Relaxed surfaces of Ta3C2Ga2 (P-3m1)

Miller indices refer to the conventional cell with roughly a = 3.1 Å, c = 11.9 Å. A slab's termination, or an adsorbate's site, needn't be the most stable one. Unless it was free, the lattice is the bulk crystal's, which may come from another functional.

A (0001) slab (4 C, 4 Ga and 6 Ta atoms), relaxed in RPBE:
14
Lattice="3.1317 0 0 0 5.4243 0 0 0 24.4503" pbc="T T F"
Ga 1.573 2.695 7.336
Ga 0.027 5.407 7.336
Ta 0.016 1.78 9.616
Ta 1.584 4.492 9.616
C 1.582 0.877 10.867
C 0.018 3.589 10.867
Ta 1.583 2.685 12.187
Ta 0.017 5.397 12.187
C 0.017 1.782 13.508
C 1.583 4.494 13.508
Ta 1.582 0.879 14.759
Ta 0.018 3.591 14.759
Ga 1.592 2.677 17.039
Ga 0.008 5.389 17.039

A (0001) slab with CO added as an adsorbate (9 C, 8 Ga, 1 O and 12 Ta atoms), relaxed in RPBE with the first 16 atoms held:
30
Lattice="3.1317 5.4243 0 -3.1317 5.4243 0 0 0 24.4503" pbc="T T F"
Ga -3.104 5.407 6.086
Ga 0.027 5.407 6.086
Ga -1.559 8.119 6.086
Ga 1.573 8.119 6.086
Ta 0.016 1.78 8.366
Ta -1.548 4.492 8.366
Ta 1.584 4.492 8.366
Ta 0.016 7.204 8.366
C 0.018 3.589 9.617
C -1.549 6.301 9.617
C 1.582 6.301 9.617
C 0.018 9.013 9.617
Ta -1.549 2.685 10.937
Ta -3.115 5.397 10.937
Ta 0.017 5.397 10.937
Ta -1.549 8.11 10.937
C 0.017 1.781 12.256
C -1.539 4.488 12.254
C 1.575 4.501 12.259
C 0.017 7.209 12.258
Ta 0.015 3.578 13.526
Ta -1.559 6.289 13.514
Ta 1.575 6.291 13.477
Ta 0.014 9.015 13.473
Ga -0.182 0.634 15.849
Ga -1.66 3.859 15.778
Ga 0.202 5.574 15.753
Ga -1.126 8.048 15.788
C 0.768 1.827 17.382
O 0.741 1.914 18.559

A (0001) slab (8 C, 8 Ga and 12 Ta atoms), relaxed in RPBE with the first 16 atoms held:
28
Lattice="3.1317 5.4243 0 -3.1317 5.4243 0 0 0 24.4503" pbc="T T F"
Ga -3.104 5.407 6.086
Ga 0.027 5.407 6.086
Ga -1.559 8.119 6.086
Ga 1.573 8.119 6.086
Ta 0.016 1.78 8.366
Ta -1.548 4.492 8.366
Ta 1.584 4.492 8.366
Ta 0.016 7.204 8.366
C 0.018 3.589 9.617
C -1.549 6.301 9.617
C 1.582 6.301 9.617
C 0.018 9.013 9.617
Ta -1.549 2.685 10.937
Ta -3.115 5.397 10.937
Ta 0.017 5.397 10.937
Ta -1.549 8.11 10.937
C 0.017 7.213 12.249
C 0.022 1.78 12.264
C -1.537 4.482 12.264
C 1.568 4.494 12.267
Ta -0.009 3.582 13.541
Ta -1.544 6.295 13.516
Ta 1.575 6.294 13.487
Ta 0.01 9.008 13.509
Ga -0.014 0.736 15.807
Ga 0.679 5.053 15.845
Ga -0.352 7.455 15.809
Ga -1.694 4.025 15.903
